Relaxed surfaces of Mn2C (P-31m)

Miller indices refer to the conventional cell with roughly a = 4.9 Å, c = 4.5 Å. A slab's termination, or an adsorbate's site, needn't be the most stable one. Unless it was free, the lattice is the bulk crystal's, which may come from another functional.

A (11-21) slab (30 C and 60 Mn atoms, net moment 170.7 μB), relaxed in r2SCAN:
90
Lattice="6.6461 0 0 -2.4209 13.0698 0 0 0 25.0414" pbc="T T F"
C -2.348 12.997 7.598
Mn 0.244 5.308 7.928
C 0.332 3.36 8.003
C 2.164 5.594 8.023
C -0.879 9.929 8.022
Mn -0.934 11.845 7.981
C 0.968 12.125 8.001
Mn 3.102 1.004 8.096
Mn 5.024 3.231 8.082
Mn 1.964 7.537 8.094
Mn 3.805 9.833 8.102
Mn 0.467 1.522 8.43
Mn 2.241 3.662 8.387
Mn 4.053 5.801 8.388
Mn -0.756 8.038 8.382
Mn 1.022 10.202 8.381
Mn 2.793 12.35 8.424
C 3.607 2.527 9.268
C 2.382 9.076 9.263
Mn 3.795 7.904 10.122
Mn 4.993 1.371 10.162
Mn 0.17 3.589 10.165
Mn 1.945 5.735 10.165
Mn -1.06 10.117 10.181
Mn 0.718 12.252 10.175
C 0.308 1.603 10.358
C 3.93 5.936 10.362
Mn -0.747 6.157 10.413
C -0.893 8.131 10.361
C 2.695 12.472 10.354
Mn -1.962 12.678 10.492
Mn 2.266 1.801 10.577
Mn 4.065 3.987 10.563
Mn 1.047 8.347 10.563
Mn 2.868 10.514 10.574
C 0.587 5.042 11.449
C -0.609 11.564 11.482
Mn 0.149 1.715 12.324
Mn 3.769 6.07 12.317
Mn -1.056 8.252 12.318
Mn 2.569 12.612 12.321
Mn 1.951 3.903 12.384
Mn 0.747 10.434 12.399
C 2.111 1.924 12.526
C 3.926 4.111 12.516
C 0.899 8.457 12.518
C 2.717 10.647 12.524
Mn 2.869 8.671 12.642
Mn 4.086 2.132 12.658
Mn -0.758 4.32 12.718
Mn 1.047 6.493 12.72
Mn -1.974 10.853 12.723
Mn -0.153 13.034 12.724
C 5.45 0.992 13.592
C 4.225 7.541 13.56
Mn 1.972 2.047 14.479
Mn 3.771 4.234 14.465
Mn -1.068 6.426 14.549
Mn 0.748 8.59 14.468
Mn 2.569 10.757 14.479
Mn -2.283 12.948 14.629
C 2.107 0.098 14.679
C 5.729 4.432 14.684
C 0.921 6.632 14.687
C 4.509 10.973 14.68
Mn 4.092 0.3 14.876
Mn 5.867 2.446 14.877
Mn 1.044 4.664 14.88
Mn 2.898 6.852 14.867
Mn 4.677 8.987 14.86
Mn -0.179 11.201 14.92
C 2.43 3.508 15.773
C 1.234 10.029 15.778
Mn 5.571 4.513 16.611
Mn 0.823 6.755 16.617
Mn 1.984 0.234 16.653
Mn 3.796 2.372 16.654
Mn 2.594 8.903 16.66
Mn 4.373 11.066 16.659
Mn 2.935 5.031 16.945
Mn -0.189 9.272 16.939
Mn 1.652 11.567 16.948
C 3.873 0.441 17.019
C 5.705 2.674 17.039
Mn 1.013 2.803 16.959
C 2.648 6.979 17.04
C 4.495 9.175 17.019
Mn 5.793 0.726 17.114
Mn 4.55 7.26 17.061
C -0.682 6.107 17.443

A (11-21) slab (15 C and 30 Mn atoms, net moment 85.2 μB), relaxed in r2SCAN with the first 18 atoms held:
45
Lattice="6.6461 0 0 1.2105 6.5349 0 0 0 24.149" pbc="T T F"
Mn 3.174 0.784 10.185
Mn 1.349 2.979 10.185
Mn 6.197 5.154 10.201
C 5.135 0.586 10.368
C 1.511 4.942 10.368
Mn 0.449 0.374 10.536
Mn 5.297 2.549 10.552
Mn 3.472 4.744 10.552
C 1.812 1.507 11.445
Mn 4.972 0.465 12.337
Mn 1.363 4.805 12.337
Mn 3.174 2.64 12.353
C 5.135 2.428 12.521
C 3.323 4.607 12.521
Mn 2.275 0.036 12.704
Mn 0.449 2.23 12.704
Mn 5.283 4.395 12.688
C 6.646 5.528 13.597
C 0.08 0.066 7.587
C 3.386 0.942 8.032
Mn 1.481 1.232 7.995
C 1.543 3.158 8.032
Mn 6.223 3.235 8.102
Mn 4.314 5.53 8.102
Mn 5.226 0.72 8.427
Mn 3.45 2.87 8.396
Mn 1.66 5.008 8.427
C 4.823 4.012 9.269
Mn 4.983 2.301 14.475
Mn 3.17 4.48 14.475
Mn 0.135 0.112 14.612
C 6.925 2.089 14.667
C 3.315 6.429 14.667
Mn 2.237 1.86 14.898
Mn 7.08 4.074 14.883
Mn 5.296 6.22 14.883
C 3.648 3.034 15.769
Mn 6.772 1.981 16.643
Mn 5.007 4.165 16.645
Mn 3.181 6.298 16.643
Mn 4.059 1.496 16.95
Mn 2.211 3.718 16.95
C 6.91 3.874 17.024
C 5.068 6.089 17.024
Mn 6.992 5.816 17.106

A (10-11) slab (12 C and 24 Mn atoms, net moment 67.5 μB), relaxed in r2SCAN:
36
Lattice="4.9075 0 0 2.4537 6.1765 0 0 0 26.0891" pbc="T T F"
Mn 6.515 6.046 7.18
Mn 3.337 2.455 7.692
C 2.383 0.704 7.757
Mn 4.124 5.063 8.214
C 5.022 3.293 8.336
Mn 0.805 1.452 8.577
C 2.465 5.888 8.957
Mn 1.698 4.087 9.147
Mn 3.257 0.53 9.698
Mn 4.106 3.102 10.221
Mn 3.241 5.702 10.745
C 2.465 3.908 10.975
Mn 1.629 2.136 11.202
C 2.436 0.339 11.505
Mn 5.732 4.715 11.756
C 4.913 2.927 12.014
Mn 4.086 1.149 12.283
Mn 3.273 3.747 12.775
Mn 1.634 0.161 13.314
Mn 5.729 2.759 13.806
C 4.902 0.981 14.076
Mn 6.536 5.369 14.333
C 2.471 3.569 14.584
Mn 3.278 1.771 14.887
C 4.896 6.175 15.114
Mn 4.121 4.382 15.344
Mn 0.802 0.806 15.868
Mn 1.651 3.377 16.391
Mn 5.663 5.997 16.942
C 4.896 4.196 17.132
Mn 4.103 2.455 17.512
C 4.793 0.615 17.753
Mn 3.237 5.021 17.875
C 2.525 3.204 18.333
Mn 1.57 1.453 18.397
Mn 5.754 4.038 18.909

A (11-22) slab (21 C and 42 Mn atoms, net moment 118.9 μB), relaxed in r2SCAN:
63
Lattice="6.6461 0 0 0 8.5 0 0 0 24.7801" pbc="T T F"
C 6.389 1.428 7.246
Mn 4.981 2.805 7.172
Mn 4.981 5.695 7.172
C 6.389 7.072 7.246
Mn 5.009 0 7.285
Mn 1.029 0 7.576
C 3.018 0 7.586
Mn 1.076 2.798 7.711
Mn 1.076 5.702 7.711
Mn 3.177 1.463 8.817
Mn 3.207 4.25 8.818
Mn 3.177 7.037 8.817
C 4.548 2.82 9.118
C 1.256 4.25 9.078
C 4.548 5.68 9.118
Mn 5.943 1.402 9.337
Mn 5.894 4.25 9.295
Mn 5.943 7.098 9.337
Mn 1.369 0 10.466
Mn 1.366 2.825 10.461
Mn 1.366 5.675 10.461
C 2.732 1.419 10.741
C 2.732 7.081 10.741
C 6.04 0 10.764
Mn 4.077 0 11.033
Mn 4.101 2.806 11.024
Mn 4.101 5.694 11.024
Mn 6.196 1.431 12.123
Mn 6.212 4.25 12.098
Mn 6.196 7.069 12.123
C 0.91 2.831 12.39
C 4.233 4.25 12.39
C 0.91 5.669 12.39
Mn 2.269 1.431 12.657
Mn 2.253 4.25 12.682
Mn 2.269 7.069 12.657
Mn 4.389 0 13.747
Mn 4.365 2.806 13.756
Mn 4.365 5.694 13.756
C 2.425 0 14.016
C 5.734 1.419 14.039
C 5.734 7.081 14.039
Mn 0.451 0 14.314
Mn 0.454 2.825 14.319
Mn 0.454 5.675 14.319
Mn 2.523 1.402 15.443
Mn 2.523 7.098 15.443
Mn 2.572 4.25 15.485
C 3.918 2.82 15.662
C 0.563 4.25 15.702
C 3.918 5.68 15.662
Mn 5.289 1.463 15.963
Mn 5.258 4.25 15.962
Mn 5.289 7.037 15.963
Mn 0.744 2.798 17.069
Mn 0.744 5.702 17.069
Mn 0.791 0 17.204
C 5.447 0 17.194
Mn 3.457 0 17.495
C 2.077 1.428 17.534
C 2.077 7.072 17.534
Mn 3.484 2.805 17.608
Mn 3.484 5.695 17.608

A (21-31) slab (21 C and 42 Mn atoms, net moment 121.3 μB), relaxed in r2SCAN:
63
Lattice="6.6461 0 0 2.4133 9.3012 0 0 0 25.1233" pbc="T T F"
Mn 6.783 4.215 7.324
Mn 5.103 1.91 7.549
C 7.008 2.258 7.581
Mn 2.249 2.492 7.897
C 5.185 0.035 8.069
C 7.314 5.897 8.236
Mn 5.629 9.243 8.19
Mn 0.438 0.448 8.393
Mn 3.693 7.113 8.738
Mn 7.708 7.629 8.886
Mn 2.049 4.913 9.136
C 3.938 5.218 9.162
Mn 5.813 5.55 9.415
C 4.201 8.85 9.522
Mn 6.812 2.872 9.663
C 2.17 3.1 9.795
Mn 4.124 3.382 9.752
Mn 4.999 0.78 10.107
Mn 2.247 1.256 10.441
Mn 5.602 7.942 10.649
C 7.56 8.191 10.759
C 5.409 2.492 11.028
Mn 2.858 8.44 10.951
Mn 3.763 5.812 11.168
C 5.73 6.062 11.287
Mn 7.713 6.29 11.372
Mn 1.981 3.691 11.683
Mn 5.874 4.198 11.945
Mn 6.786 1.607 12.215
C 2.129 1.82 12.312
Mn 4.09 2.074 12.473
C 2.413 5.417 12.562
Mn 7.383 8.76 12.65
C 2.698 9.015 12.811
Mn 4.687 9.228 12.908
Mn 5.599 6.636 13.179
Mn 2.845 7.144 13.441
Mn 3.76 4.545 13.752
C 5.743 4.773 13.837
Mn 7.71 5.022 13.955
C 6.063 8.343 14.095
Mn 1.968 2.395 14.173
C 3.912 2.643 14.364
Mn 5.871 2.892 14.474
Mn 0.166 0.277 14.683
Mn 4.06 0.753 15.016
C 2.657 7.735 15.329
Mn 7.348 7.453 15.371
Mn 4.661 7.963 15.461
C 0.625 1.985 15.601
Mn 5.66 5.285 15.709
C 7.535 5.617 15.961
Mn 2.778 5.921 15.987
Mn 3.765 3.205 16.237
Mn 1.134 3.722 16.386
Mn 1.975 1.086 16.73
Mn 5.843 1.592 16.933
C 4.158 4.937 16.887
C 3.874 1.498 17.054
Mn 2.578 8.343 17.226
C 4.465 8.576 17.543
Mn 6.37 8.924 17.574
Mn 4.69 6.619 17.799
